Relaxed structures from a DFT study of B at the Σ5 (210)[001] symmetric tilt grain boundary in fcc Cu

They can include metastable forms and reference structures, such as a clean host or a free molecule. Learned potentials proposed many of the starting structures, and made any amorphous part.

A periodic cell (BCu180), relaxed in r2SCAN with the first 30 atoms held:
181
Lattice="10.727 0 0 3.5757 7.9954 0 0 0 24.6857" pbc="T T T"
Cu 2.682 3.903 0
Cu 6.257 3.903 0
Cu 9.833 3.903 0
Cu 4.47 7.901 0
Cu 8.045 7.901 0
Cu 11.621 7.901 0
Cu 4.47 2.358 1.133
Cu 8.045 2.358 1.133
Cu 11.621 2.358 1.133
Cu 6.257 6.355 1.133
Cu 9.833 6.355 1.133
Cu 13.409 6.355 1.133
Cu 2.682 0.771 1.672
Cu 6.257 0.771 1.672
Cu 9.833 0.771 1.672
Cu 4.47 4.769 1.672
Cu 8.045 4.769 1.672
Cu 11.621 4.769 1.672
Cu 2.682 0.771 23.013
Cu 6.257 0.771 23.013
Cu 9.833 0.771 23.013
Cu 4.47 4.769 23.013
Cu 8.045 4.769 23.013
Cu 11.621 4.769 23.013
Cu 4.47 2.358 23.553
Cu 8.045 2.358 23.553
Cu 11.621 2.358 23.553
Cu 6.257 6.355 23.553
Cu 9.833 6.355 23.553
Cu 13.409 6.355 23.553
Cu 2.683 3.204 2.558
Cu 6.257 3.204 2.559
Cu 9.833 3.203 2.56
Cu 4.47 7.203 2.56
Cu 8.045 7.202 2.557
Cu 11.621 7.202 2.559
Cu 0.894 1.564 3.4
Cu 4.47 1.562 3.4
Cu 8.043 1.563 3.401
Cu 2.683 5.562 3.398
Cu 6.254 5.563 3.399
Cu 9.833 5.564 3.398
Cu 8.042 3.98 4.148
Cu 11.623 3.981 4.15
Cu 4.47 3.979 4.15
Cu 6.257 7.977 4.152
Cu 9.832 7.976 4.152
Cu 13.408 7.979 4.155
Cu 2.684 2.38 4.96
Cu 6.254 2.378 4.961
Cu 9.832 2.381 4.962
Cu 4.468 6.379 4.963
Cu 8.042 6.378 4.959
Cu 11.624 6.38 4.961
Cu 0.897 0.775 5.776
Cu 4.468 0.77 5.777
Cu 8.042 0.773 5.777
Cu 2.687 4.774 5.774
Cu 6.252 4.771 5.772
Cu 9.832 4.775 5.763
Cu 8.037 3.176 6.542
Cu 11.628 3.176 6.543
Cu 9.829 7.168 6.55
Cu 4.469 3.171 6.55
Cu 6.256 7.171 6.554
Cu 13.412 7.174 6.556
Cu 2.688 1.566 7.365
Cu 6.25 1.564 7.364
Cu 9.832 1.571 7.357
Cu 4.472 5.565 7.368
Cu 8.036 5.569 7.355
Cu 11.625 5.569 7.355
Cu 9.831 3.974 8.141
Cu 2.69 3.968 8.174
Cu 6.249 3.967 8.173
Cu 4.478 7.962 8.174
Cu 8.041 7.962 8.184
Cu 11.613 7.958 8.173
Cu 4.469 2.38 8.935
Cu 8.03 2.384 8.912
Cu 11.633 2.385 8.912
Cu 6.254 6.382 8.939
Cu 9.826 6.38 8.924
Cu 13.415 6.372 8.934
Cu 9.837 0.721 9.723
Cu 8.04 4.758 9.749
Cu 11.62 4.754 9.749
Cu 2.667 0.75 9.785
Cu 6.264 0.748 9.784
Cu 4.472 4.735 9.785
Cu 9.831 3.219 10.542
Cu 11.621 7.167 10.643
Cu 2.669 3.171 10.661
Cu 6.269 3.17 10.661
Cu 4.475 7.15 10.666
Cu 8.035 7.189 10.666
Cu 0.848 1.585 11.197
Cu 4.468 1.598 11.207
Cu 8.089 1.584 11.194
Cu 2.66 5.567 11.212
Cu 6.282 5.566 11.212
Cu 9.825 5.62 11.204
Cu 2.668 0.054 12.341
Cu 6.269 0.054 12.341
B 9.831 2.164 12.343
Cu 4.47 4.034 12.342
Cu 8.123 3.984 12.342
Cu 11.54 3.989 12.343
Cu 13.407 7.976 12.343
Cu 0.847 1.587 13.492
Cu 4.467 1.6 13.476
Cu 8.087 1.588 13.49
Cu 2.662 5.57 13.474
Cu 6.281 5.567 13.473
Cu 9.823 5.62 13.482
Cu 2.669 3.173 14.022
Cu 6.267 3.171 14.022
Cu 4.476 7.152 14.021
Cu 8.034 7.191 14.017
Cu 11.619 7.169 14.04
Cu 9.83 3.22 14.142
Cu 6.263 0.749 14.9
Cu 2.668 0.753 14.9
Cu 4.471 4.737 14.9
Cu 8.039 4.759 14.937
Cu 11.621 4.756 14.934
Cu 9.834 0.725 14.963
Cu 4.468 2.383 15.749
Cu 6.254 6.384 15.747
Cu 8.026 2.386 15.774
Cu 11.634 2.389 15.774
Cu 9.826 6.382 15.761
Cu 13.414 6.376 15.751
Cu 2.69 3.97 16.51
Cu 6.246 3.969 16.512
Cu 9.83 3.976 16.543
Cu 4.479 7.965 16.509
Cu 8.04 7.963 16.499
Cu 11.61 7.96 16.511
Cu 2.688 1.569 17.321
Cu 6.247 1.565 17.322
Cu 9.831 1.575 17.328
Cu 4.471 5.568 17.316
Cu 8.036 5.57 17.33
Cu 11.624 5.57 17.328
Cu 4.469 3.173 18.135
Cu 8.036 3.177 18.144
Cu 11.627 3.179 18.143
Cu 6.256 7.173 18.132
Cu 9.828 7.169 18.136
Cu 13.411 7.176 18.128
Cu 0.896 0.777 18.908
Cu 4.468 0.77 18.91
Cu 8.042 0.773 18.907
Cu 2.686 4.775 18.91
Cu 6.252 4.773 18.913
Cu 9.832 4.775 18.921
Cu 2.684 2.381 19.726
Cu 6.254 2.378 19.726
Cu 9.832 2.383 19.724
Cu 4.468 6.381 19.721
Cu 8.041 6.377 19.726
Cu 11.624 6.379 19.723
Cu 4.468 3.98 20.536
Cu 8.042 3.98 20.538
Cu 11.623 3.982 20.536
Cu 6.256 7.978 20.534
Cu 9.832 7.975 20.535
Cu 13.409 7.98 20.529
Cu 0.894 1.565 21.285
Cu 4.469 1.562 21.287
Cu 8.046 1.563 21.285
Cu 2.684 5.563 21.286
Cu 6.255 5.563 21.286
Cu 9.834 5.562 21.288
Cu 2.682 3.204 22.127
Cu 6.256 3.203 22.128
Cu 9.834 3.204 22.126
Cu 4.469 7.203 22.126
Cu 8.044 7.2 22.128
Cu 11.622 7.201 22.125

A periodic cell (BCu179), relaxed in r2SCAN with the first 30 atoms held:
180
Lattice="10.727 0 0 3.5757 7.9954 0 0 0 24.6857" pbc="T T T"
Cu 2.682 3.903 0
Cu 6.257 3.903 0
Cu 9.833 3.903 0
Cu 4.47 7.901 0
Cu 8.045 7.901 0
Cu 11.621 7.901 0
Cu 4.47 2.358 1.133
Cu 8.045 2.358 1.133
Cu 11.621 2.358 1.133
Cu 6.257 6.355 1.133
Cu 9.833 6.355 1.133
Cu 13.409 6.355 1.133
Cu 2.682 0.771 1.672
Cu 6.257 0.771 1.672
Cu 9.833 0.771 1.672
Cu 4.47 4.769 1.672
Cu 8.045 4.769 1.672
Cu 11.621 4.769 1.672
Cu 2.682 0.771 23.013
Cu 6.257 0.771 23.013
Cu 9.833 0.771 23.013
Cu 4.47 4.769 23.013
Cu 8.045 4.769 23.013
Cu 11.621 4.769 23.013
Cu 4.47 2.358 23.553
Cu 8.045 2.358 23.553
Cu 11.621 2.358 23.553
Cu 6.257 6.355 23.553
Cu 9.833 6.355 23.553
Cu 13.409 6.355 23.553
Cu 2.681 3.189 2.569
Cu 6.258 3.189 2.571
Cu 9.834 3.19 2.568
Cu 4.469 7.184 2.57
Cu 8.047 7.186 2.569
Cu 11.619 7.188 2.568
Cu 0.893 1.539 3.403
Cu 4.469 1.542 3.409
Cu 8.045 1.544 3.409
Cu 2.677 5.538 3.41
Cu 6.259 5.537 3.409
Cu 9.837 5.539 3.41
Cu 4.465 3.947 4.168
Cu 8.05 3.949 4.168
Cu 11.62 3.943 4.175
Cu 6.259 7.942 4.162
Cu 9.835 7.949 4.168
Cu 13.404 7.944 4.162
Cu 2.674 2.335 4.979
Cu 6.258 2.342 4.982
Cu 9.841 2.338 4.979
Cu 4.464 6.331 4.978
Cu 8.053 6.338 4.981
Cu 11.618 6.339 4.982
Cu 0.89 0.718 5.779
Cu 4.465 0.725 5.796
Cu 8.052 0.729 5.797
Cu 2.667 4.716 5.8
Cu 6.26 4.721 5.791
Cu 9.843 4.723 5.799
Cu 4.454 3.116 6.568
Cu 8.061 3.119 6.569
Cu 11.62 3.102 6.611
Cu 6.258 7.108 6.563
Cu 9.839 7.121 6.582
Cu 13.401 7.11 6.57
Cu 2.655 1.5 7.393
Cu 6.262 1.501 7.377
Cu 9.853 1.502 7.395
Cu 4.456 5.484 7.381
Cu 8.058 5.499 7.384
Cu 11.618 5.501 7.399
Cu 2.65 3.873 8.24
Cu 6.264 3.884 8.179
Cu 9.855 3.881 8.225
Cu 4.464 7.874 8.165
Cu 8.028 7.898 8.207
Cu 11.641 7.897 8.227
Cu 4.45 2.3 8.916
Cu 8.072 2.305 8.929
Cu 6.257 6.304 8.929
Cu 9.835 6.312 8.959
Cu 13.404 6.297 8.956
Cu 11.611 2.275 9.093
Cu 2.618 0.672 9.808
Cu 6.262 0.666 9.774
Cu 9.882 0.666 9.814
Cu 4.475 4.621 9.759
Cu 8.057 4.628 9.763
Cu 11.601 4.646 9.809
Cu 6.267 3.097 10.652
Cu 4.456 7.073 10.701
Cu 8.041 7.111 10.694
Cu 11.635 7.056 10.778
B 0.888 1.177 11.055
Cu 8.044 1.525 11.166
Cu 4.462 1.558 11.157
Cu 2.321 2.835 11.171
Cu 10.17 2.845 11.172
Cu 2.721 5.376 11.161
Cu 9.781 5.429 11.183
Cu 6.268 5.497 11.17
Cu 6.23 0.134 12.329
Cu 2.615 0.161 12.273
Cu 9.917 0.192 12.286
Cu 4.494 4.055 12.314
Cu 8.024 4.056 12.324
Cu 11.613 4.429 12.471
Cu 0.903 1.822 13.094
Cu 4.442 1.743 13.421
Cu 8.058 1.734 13.426
Cu 6.236 5.724 13.425
Cu 2.761 5.808 13.406
Cu 9.764 5.801 13.439
Cu 11.646 7.321 13.933
Cu 6.252 3.302 14.014
Cu 2.665 3.363 13.955
Cu 9.846 3.351 13.96
Cu 7.973 7.346 13.985
Cu 4.504 7.365 14.013
Cu 2.631 0.935 14.829
Cu 6.249 0.87 14.847
Cu 9.882 0.907 14.81
Cu 4.471 4.88 14.879
Cu 8.027 4.88 14.875
Cu 11.624 4.944 14.893
Cu 11.614 2.518 15.604
Cu 4.457 2.511 15.706
Cu 8.053 2.507 15.702
Cu 6.248 6.52 15.711
Cu 9.816 6.524 15.717
Cu 13.424 6.528 15.704
Cu 8.057 0.091 16.437
Cu 0.895 0.101 16.473
Cu 4.448 0.098 16.458
Cu 2.67 4.086 16.456
Cu 6.255 4.081 16.476
Cu 9.837 4.088 16.454
Cu 2.665 1.683 17.265
Cu 6.256 1.669 17.267
Cu 9.844 1.677 17.255
Cu 4.466 5.673 17.285
Cu 8.041 5.676 17.282
Cu 11.62 5.686 17.287
Cu 4.463 3.265 18.095
Cu 8.049 3.264 18.092
Cu 11.616 3.264 18.07
Cu 6.253 7.268 18.103
Cu 9.831 7.272 18.096
Cu 13.409 7.269 18.097
Cu 0.891 0.856 18.88
Cu 4.465 0.856 18.872
Cu 8.049 0.854 18.866
Cu 2.677 4.849 18.874
Cu 6.257 4.85 18.88
Cu 9.834 4.852 18.872
Cu 2.676 2.444 19.69
Cu 6.257 2.442 19.689
Cu 9.834 2.444 19.686
Cu 4.468 6.441 19.7
Cu 8.045 6.444 19.698
Cu 11.619 6.445 19.699
Cu 2.681 0.033 20.514
Cu 6.257 0.034 20.51
Cu 9.831 0.032 20.512
Cu 4.468 4.028 20.511
Cu 8.047 4.028 20.509
Cu 11.619 4.027 20.503
Cu 0.893 1.601 21.27
Cu 4.469 1.601 21.267
Cu 8.045 1.6 21.266
Cu 2.68 5.595 21.269
Cu 6.258 5.596 21.27
Cu 9.834 5.597 21.268
Cu 2.681 3.222 22.112
Cu 6.258 3.222 22.112
Cu 9.833 3.223 22.112
Cu 4.469 7.221 22.116
Cu 8.046 7.221 22.116
Cu 11.62 7.222 22.117

A periodic cell (BCu180), relaxed in r2SCAN with the first 30 atoms held:
181
Lattice="10.727 0 0 3.5757 7.9954 0 0 0 24.6857" pbc="T T T"
Cu 2.682 3.903 0
Cu 6.257 3.903 0
Cu 9.833 3.903 0
Cu 4.47 7.901 0
Cu 8.045 7.901 0
Cu 11.621 7.901 0
Cu 4.47 2.358 1.133
Cu 8.045 2.358 1.133
Cu 11.621 2.358 1.133
Cu 6.257 6.355 1.133
Cu 9.833 6.355 1.133
Cu 13.409 6.355 1.133
Cu 2.682 0.771 1.672
Cu 6.257 0.771 1.672
Cu 9.833 0.771 1.672
Cu 4.47 4.769 1.672
Cu 8.045 4.769 1.672
Cu 11.621 4.769 1.672
Cu 2.682 0.771 23.013
Cu 6.257 0.771 23.013
Cu 9.833 0.771 23.013
Cu 4.47 4.769 23.013
Cu 8.045 4.769 23.013
Cu 11.621 4.769 23.013
Cu 4.47 2.358 23.553
Cu 8.045 2.358 23.553
Cu 11.621 2.358 23.553
Cu 6.257 6.355 23.553
Cu 9.833 6.355 23.553
Cu 13.409 6.355 23.553
Cu 2.68 3.216 2.558
Cu 6.257 3.216 2.559
Cu 9.833 3.217 2.559
Cu 4.468 7.212 2.559
Cu 8.046 7.213 2.559
Cu 11.62 7.213 2.559
Cu 0.891 1.587 3.398
Cu 4.467 1.585 3.4
Cu 8.045 1.587 3.402
Cu 2.678 5.581 3.405
Cu 6.256 5.581 3.404
Cu 9.835 5.582 3.405
Cu 2.679 0.01 4.15
Cu 6.257 0.012 4.152
Cu 9.83 0.01 4.151
Cu 4.464 4.007 4.153
Cu 8.045 4.009 4.155
Cu 11.619 4.007 4.162
Cu 2.677 2.418 4.964
Cu 6.253 2.42 4.961
Cu 9.833 2.419 4.967
Cu 4.465 6.412 4.967
Cu 8.045 6.414 4.964
Cu 11.618 6.415 4.967
Cu 0.891 0.823 5.767
Cu 4.464 0.823 5.773
Cu 8.043 0.824 5.776
Cu 2.676 4.815 5.788
Cu 6.252 4.816 5.781
Cu 9.834 4.815 5.786
Cu 6.255 7.224 6.546
Cu 13.403 7.226 6.548
Cu 4.462 3.23 6.556
Cu 8.043 3.228 6.556
Cu 11.62 3.22 6.577
Cu 9.83 7.227 6.55
Cu 2.677 1.636 7.371
Cu 6.251 1.636 7.359
Cu 9.832 1.632 7.372
Cu 4.462 5.629 7.377
Cu 8.043 5.625 7.368
Cu 11.617 5.624 7.371
Cu 0.891 0.05 8.145
Cu 4.462 0.045 8.164
Cu 8.04 0.042 8.166
Cu 2.673 4.032 8.198
Cu 6.25 4.04 8.178
Cu 9.834 4.023 8.189
Cu 4.466 2.468 8.938
Cu 8.036 2.458 8.933
Cu 9.827 6.445 8.922
Cu 6.262 6.46 8.928
Cu 13.394 6.461 8.928
Cu 11.618 2.439 8.998
Cu 6.249 0.831 9.749
Cu 2.683 0.859 9.783
Cu 9.822 0.852 9.781
Cu 4.463 4.833 9.785
Cu 8.034 4.819 9.777
Cu 11.618 4.821 9.78
Cu 4.469 7.324 10.519
Cu 6.252 3.28 10.639
Cu 8.063 7.259 10.599
Cu 11.584 7.252 10.607
Cu 9.819 3.248 10.666
Cu 2.682 3.263 10.683
Cu 4.5 1.688 11.218
Cu 7.998 1.676 11.216
Cu 2.681 5.7 11.228
Cu 6.254 5.69 11.232
Cu 9.809 5.668 11.214
Cu 0.889 1.708 11.369
Cu 2.838 0.098 12.273
Cu 6.25 0.062 12.324
Cu 9.677 0.105 12.267
Cu 8.056 4.018 12.341
Cu 11.594 4.127 12.273
Cu 4.471 4.042 12.353
Cu 4.458 6.616 12.793
Cu 8.027 1.544 13.495
Cu 4.483 1.562 13.493
Cu 2.543 5.445 13.53
Cu 6.413 5.52 13.534
Cu 9.824 5.46 13.481
Cu 0.897 0.966 13.584
Cu 2.527 2.984 13.885
Cu 9.975 2.971 13.873
Cu 6.262 3.137 14.036
Cu 8.142 7.136 14.041
Cu 11.54 7.114 14.024
B 4.501 7.025 14.762
Cu 6.258 0.723 14.948
Cu 8.118 4.625 14.943
Cu 11.563 4.645 14.949
Cu 4.463 4.763 14.856
Cu 2.743 0.617 14.969
Cu 9.775 0.613 14.964
Cu 11.615 2.282 15.704
Cu 4.45 2.369 15.734
Cu 8.069 2.307 15.766
Cu 6.282 6.312 15.793
Cu 9.833 6.314 15.766
Cu 13.401 6.314 15.772
Cu 2.667 3.899 16.459
Cu 6.263 3.907 16.491
Cu 9.846 3.872 16.526
Cu 8.076 7.914 16.543
Cu 11.593 7.896 16.542
Cu 4.475 7.924 16.581
Cu 2.696 1.527 17.331
Cu 6.252 1.533 17.334
Cu 9.831 1.508 17.345
Cu 4.466 5.497 17.327
Cu 8.062 5.504 17.332
Cu 11.617 5.503 17.33
Cu 4.466 3.133 18.125
Cu 8.044 3.125 18.138
Cu 11.632 3.108 18.118
Cu 6.277 7.13 18.157
Cu 9.834 7.122 18.155
Cu 13.396 7.123 18.155
Cu 0.9 0.735 18.937
Cu 4.478 0.741 18.928
Cu 8.035 0.737 18.927
Cu 2.676 4.721 18.898
Cu 6.261 4.728 18.902
Cu 9.841 4.718 18.917
Cu 2.687 2.346 19.729
Cu 9.834 2.345 19.729
Cu 6.254 2.354 19.73
Cu 4.469 6.342 19.719
Cu 8.05 6.34 19.731
Cu 11.621 6.341 19.731
Cu 11.625 3.945 20.529
Cu 4.469 3.955 20.528
Cu 8.047 3.953 20.535
Cu 6.262 7.952 20.545
Cu 9.833 7.952 20.546
Cu 13.408 7.952 20.542
Cu 0.896 1.545 21.296
Cu 4.472 1.547 21.295
Cu 8.045 1.548 21.291
Cu 2.683 5.539 21.283
Cu 6.256 5.541 21.284
Cu 9.837 5.538 21.289
Cu 2.683 3.193 22.126
Cu 6.256 3.196 22.128
Cu 9.834 3.192 22.127
Cu 4.47 7.189 22.125
Cu 8.046 7.188 22.129
Cu 11.622 7.19 22.129

A periodic cell (BCu180), relaxed in r2SCAN with the first 30 atoms held:
181
Lattice="10.727 0 0 3.5757 7.9954 0 0 0 24.6857" pbc="T T T"
Cu 2.682 3.903 0
Cu 6.257 3.903 0
Cu 9.833 3.903 0
Cu 4.47 7.901 0
Cu 8.045 7.901 0
Cu 11.621 7.901 0
Cu 4.47 2.358 1.133
Cu 8.045 2.358 1.133
Cu 11.621 2.358 1.133
Cu 6.257 6.355 1.133
Cu 9.833 6.355 1.133
Cu 13.409 6.355 1.133
Cu 2.682 0.771 1.672
Cu 6.257 0.771 1.672
Cu 9.833 0.771 1.672
Cu 4.47 4.769 1.672
Cu 8.045 4.769 1.672
Cu 11.621 4.769 1.672
Cu 2.682 0.771 23.013
Cu 6.257 0.771 23.013
Cu 9.833 0.771 23.013
Cu 4.47 4.769 23.013
Cu 8.045 4.769 23.013
Cu 11.621 4.769 23.013
Cu 4.47 2.358 23.553
Cu 8.045 2.358 23.553
Cu 11.621 2.358 23.553
Cu 6.257 6.355 23.553
Cu 9.833 6.355 23.553
Cu 13.409 6.355 23.553
Cu 2.682 3.203 2.557
Cu 6.258 3.203 2.558
Cu 9.833 3.202 2.558
Cu 4.47 7.203 2.554
Cu 8.045 7.202 2.555
Cu 11.621 7.203 2.555
Cu 0.893 1.563 3.398
Cu 4.47 1.563 3.399
Cu 8.045 1.563 3.399
Cu 2.682 5.562 3.394
Cu 6.256 5.562 3.394
Cu 9.834 5.562 3.393
Cu 4.47 3.979 4.144
Cu 8.043 3.979 4.145
Cu 11.621 3.978 4.146
Cu 6.256 7.977 4.146
Cu 9.834 7.976 4.146
Cu 13.408 7.978 4.146
Cu 2.683 2.378 4.957
Cu 6.256 2.376 4.957
Cu 9.831 2.379 4.96
Cu 4.468 6.38 4.952
Cu 8.043 6.376 4.951
Cu 11.623 6.378 4.953
Cu 0.892 0.774 5.77
Cu 4.47 0.767 5.77
Cu 8.044 0.771 5.775
Cu 2.684 4.773 5.761
Cu 6.253 4.77 5.76
Cu 9.832 4.772 5.757
Cu 4.47 3.168 6.537
Cu 8.037 3.171 6.537
Cu 11.626 3.171 6.536
Cu 6.257 7.168 6.54
Cu 9.831 7.164 6.54
Cu 13.409 7.174 6.544
Cu 4.47 5.569 7.344
Cu 8.038 5.566 7.347
Cu 11.625 5.565 7.346
Cu 2.687 1.558 7.354
Cu 6.251 1.553 7.358
Cu 9.831 1.568 7.363
Cu 2.692 3.962 8.147
Cu 6.246 3.965 8.148
Cu 9.83 3.973 8.13
Cu 4.472 7.962 8.162
Cu 8.041 7.955 8.174
Cu 11.617 7.953 8.169
Cu 4.472 2.371 8.919
Cu 8.022 2.372 8.904
Cu 11.636 2.38 8.903
Cu 6.25 6.384 8.923
Cu 9.83 6.376 8.917
Cu 13.415 6.379 8.918
Cu 4.47 4.755 9.737
Cu 8.012 4.753 9.735
Cu 11.649 4.758 9.736
Cu 2.679 0.749 9.767
Cu 6.256 0.726 9.777
Cu 9.831 0.734 9.753
Cu 9.826 3.161 10.501
Cu 2.719 3.179 10.61
Cu 6.22 3.172 10.611
Cu 4.47 7.207 10.643
Cu 8.028 7.172 10.659
Cu 11.635 7.181 10.657
Cu 0.888 1.615 11.2
Cu 4.467 1.574 11.208
Cu 8.045 1.597 11.201
Cu 2.721 5.599 11.201
Cu 6.219 5.594 11.203
Cu 9.831 5.601 11.183
Cu 6.267 0.031 12.342
Cu 9.842 0.03 12.342
Cu 2.66 0.053 12.342
B 9.835 3.904 12.343
Cu 4.469 4.017 12.341
Cu 7.855 4.006 12.343
Cu 11.813 4.024 12.342
Cu 0.892 1.617 13.486
Cu 4.467 1.574 13.477
Cu 8.046 1.599 13.485
Cu 2.721 5.6 13.484
Cu 6.219 5.594 13.482
Cu 9.834 5.598 13.508
Cu 4.471 7.208 14.04
Cu 8.028 7.172 14.023
Cu 11.635 7.182 14.027
Cu 2.721 3.18 14.072
Cu 6.218 3.171 14.072
Cu 9.828 3.159 14.187
Cu 2.68 0.75 14.919
Cu 6.257 0.726 14.908
Cu 9.832 0.735 14.932
Cu 4.471 4.755 14.948
Cu 11.653 4.757 14.949
Cu 8.011 4.754 14.95
Cu 4.472 2.372 15.766
Cu 8.021 2.375 15.78
Cu 11.638 2.382 15.783
Cu 6.249 6.386 15.762
Cu 9.83 6.378 15.769
Cu 13.416 6.381 15.766
Cu 2.694 3.962 16.538
Cu 6.245 3.964 16.537
Cu 4.473 7.964 16.522
Cu 8.041 7.954 16.511
Cu 11.618 7.954 16.514
Cu 9.83 3.975 16.555
Cu 2.688 1.559 17.333
Cu 6.251 1.553 17.326
Cu 9.831 1.57 17.322
Cu 4.47 5.57 17.341
Cu 8.038 5.567 17.338
Cu 11.626 5.566 17.338
Cu 4.471 3.168 18.15
Cu 8.037 3.172 18.148
Cu 11.626 3.174 18.15
Cu 6.257 7.169 18.145
Cu 9.831 7.165 18.145
Cu 13.409 7.175 18.14
Cu 0.893 0.774 18.914
Cu 4.47 0.766 18.916
Cu 8.044 0.769 18.91
Cu 2.685 4.773 18.923
Cu 6.254 4.77 18.926
Cu 9.832 4.773 18.929
Cu 2.683 2.377 19.73
Cu 6.256 2.374 19.728
Cu 9.832 2.379 19.724
Cu 4.468 6.38 19.734
Cu 8.043 6.375 19.734
Cu 11.623 6.377 19.731
Cu 4.469 3.978 20.543
Cu 8.045 3.979 20.541
Cu 11.622 3.979 20.54
Cu 6.257 7.977 20.539
Cu 9.834 7.974 20.54
Cu 13.408 7.978 20.538
Cu 0.893 1.563 21.288
Cu 4.47 1.561 21.288
Cu 8.046 1.561 21.286
Cu 2.682 5.561 21.292
Cu 6.256 5.561 21.292
Cu 9.835 5.56 21.293
Cu 2.682 3.203 22.13
Cu 6.258 3.202 22.128
Cu 9.833 3.203 22.127
Cu 4.469 7.203 22.131
Cu 8.045 7.2 22.129
Cu 11.621 7.201 22.13

A periodic cell (BCu180), relaxed in r2SCAN with the first 30 atoms held:
181
Lattice="10.727 0 0 3.5757 7.9954 0 0 0 24.6857" pbc="T T T"
Cu 2.682 3.903 0
Cu 6.257 3.903 0
Cu 9.833 3.903 0
Cu 4.47 7.901 0
Cu 8.045 7.901 0
Cu 11.621 7.901 0
Cu 4.47 2.358 1.133
Cu 8.045 2.358 1.133
Cu 11.621 2.358 1.133
Cu 6.257 6.355 1.133
Cu 9.833 6.355 1.133
Cu 13.409 6.355 1.133
Cu 2.682 0.771 1.672
Cu 6.257 0.771 1.672
Cu 9.833 0.771 1.672
Cu 4.47 4.769 1.672
Cu 8.045 4.769 1.672
Cu 11.621 4.769 1.672
Cu 2.682 0.771 23.013
Cu 6.257 0.771 23.013
Cu 9.833 0.771 23.013
Cu 4.47 4.769 23.013
Cu 8.045 4.769 23.013
Cu 11.621 4.769 23.013
Cu 4.47 2.358 23.553
Cu 8.045 2.358 23.553
Cu 11.621 2.358 23.553
Cu 6.257 6.355 23.553
Cu 9.833 6.355 23.553
Cu 13.409 6.355 23.553
Cu 2.685 3.188 2.552
Cu 6.255 3.186 2.552
Cu 9.834 3.182 2.557
Cu 4.468 7.182 2.561
Cu 8.045 7.178 2.558
Cu 11.624 7.181 2.561
Cu 0.898 1.53 3.396
Cu 4.471 1.527 3.387
Cu 8.042 1.528 3.394
Cu 2.687 5.533 3.399
Cu 6.252 5.528 3.396
Cu 9.835 5.53 3.386
Cu 4.469 3.936 4.146
Cu 8.039 3.935 4.131
Cu 11.63 3.937 4.132
Cu 6.258 7.926 4.147
Cu 9.833 7.922 4.146
Cu 13.41 7.932 4.158
Cu 2.696 2.32 4.943
Cu 6.245 2.321 4.941
Cu 9.833 2.32 4.948
Cu 4.473 6.319 4.967
Cu 8.042 6.31 4.956
Cu 11.623 6.315 4.963
Cu 9.831 4.702 5.736
Cu 0.908 0.695 5.77
Cu 4.473 0.691 5.75
Cu 8.031 0.695 5.765
Cu 2.69 4.704 5.774
Cu 6.252 4.7 5.773
Cu 4.472 3.099 6.548
Cu 8.022 3.095 6.498
Cu 11.645 3.097 6.494
Cu 6.272 7.077 6.549
Cu 9.823 7.068 6.551
Cu 13.406 7.077 6.552
Cu 2.716 1.469 7.331
Cu 6.228 1.474 7.331
Cu 9.833 1.452 7.31
Cu 4.477 5.465 7.371
Cu 8.051 5.457 7.373
Cu 11.609 5.453 7.373
Cu 9.831 3.861 8.073
Cu 2.674 3.865 8.193
Cu 6.272 3.87 8.198
Cu 4.493 7.824 8.163
Cu 11.591 7.835 8.152
Cu 8.053 7.86 8.167
Cu 8.016 2.243 8.823
Cu 11.655 2.241 8.81
Cu 4.473 2.297 8.93
Cu 13.375 6.247 8.916
Cu 6.303 6.26 8.93
Cu 9.821 6.252 8.956
Cu 2.694 0.644 9.745
Cu 6.246 0.643 9.742
Cu 9.83 0.592 9.701
B 9.846 2.726 9.788
Cu 4.472 4.659 9.765
Cu 8.179 4.461 9.873
Cu 11.49 4.46 9.863
Cu 11.607 7.063 10.646
Cu 2.723 3.09 10.715
Cu 6.224 3.08 10.722
Cu 4.475 7.087 10.666
Cu 8.054 7.053 10.674
Cu 0.86 1.547 11.078
Cu 8.07 1.512 11.085
Cu 4.471 1.459 11.186
Cu 2.665 5.514 11.168
Cu 6.27 5.495 11.173
Cu 9.839 5.516 11.267
Cu 9.818 2.991 11.78
Cu 2.634 0.127 12.316
Cu 6.296 0.089 12.321
Cu 9.836 0.108 12.322
Cu 4.467 4.095 12.352
Cu 11.749 4.242 12.482
Cu 7.917 4.26 12.495
Cu 4.473 1.715 13.442
Cu 0.876 1.793 13.389
Cu 8.051 1.774 13.39
Cu 9.84 5.726 13.516
Cu 2.747 5.759 13.451
Cu 6.177 5.765 13.452
Cu 8.026 7.3 13.989
Cu 11.643 7.315 14.009
Cu 4.458 7.372 14.039
Cu 2.717 3.315 14.064
Cu 6.223 3.315 14.065
Cu 9.825 3.355 14.169
Cu 2.67 0.885 14.872
Cu 6.272 0.857 14.863
Cu 9.824 0.897 14.88
Cu 4.466 4.882 14.934
Cu 8.001 4.907 14.946
Cu 11.662 4.9 14.943
Cu 4.474 2.484 15.741
Cu 8.022 2.499 15.733
Cu 11.633 2.503 15.735
Cu 6.24 6.516 15.746
Cu 13.42 6.517 15.745
Cu 9.833 6.504 15.762
Cu 0.889 0.092 16.501
Cu 4.466 0.072 16.481
Cu 8.048 0.077 16.49
Cu 2.694 4.074 16.522
Cu 6.244 4.075 16.524
Cu 9.83 4.089 16.537
Cu 2.685 1.66 17.304
Cu 6.255 1.652 17.3
Cu 9.829 1.674 17.296
Cu 4.467 5.673 17.328
Cu 8.035 5.672 17.329
Cu 11.63 5.67 17.328
Cu 4.47 3.251 18.131
Cu 8.038 3.257 18.126
Cu 11.624 3.259 18.127
Cu 6.254 7.261 18.13
Cu 9.833 7.255 18.131
Cu 13.409 7.264 18.13
Cu 0.891 0.849 18.9
Cu 4.469 0.84 18.897
Cu 8.045 0.845 18.896
Cu 2.685 4.844 18.912
Cu 6.253 4.844 18.912
Cu 9.832 4.846 18.915
Cu 2.682 2.435 19.716
Cu 6.256 2.434 19.714
Cu 9.832 2.439 19.711
Cu 4.468 6.441 19.727
Cu 8.043 6.438 19.725
Cu 11.622 6.438 19.726
Cu 2.681 0.029 20.532
Cu 6.258 0.026 20.532
Cu 9.832 0.029 20.532
Cu 4.47 4.022 20.534
Cu 8.043 4.024 20.53
Cu 11.622 4.024 20.531
Cu 0.893 1.597 21.28
Cu 4.47 1.594 21.28
Cu 8.045 1.595 21.279
Cu 2.683 5.593 21.285
Cu 6.257 5.594 21.285
Cu 9.833 5.593 21.286
Cu 2.682 3.221 22.126
Cu 6.258 3.221 22.125
Cu 9.833 3.221 22.123
Cu 4.469 7.222 22.129
Cu 8.045 7.22 22.129
Cu 11.621 7.221 22.129
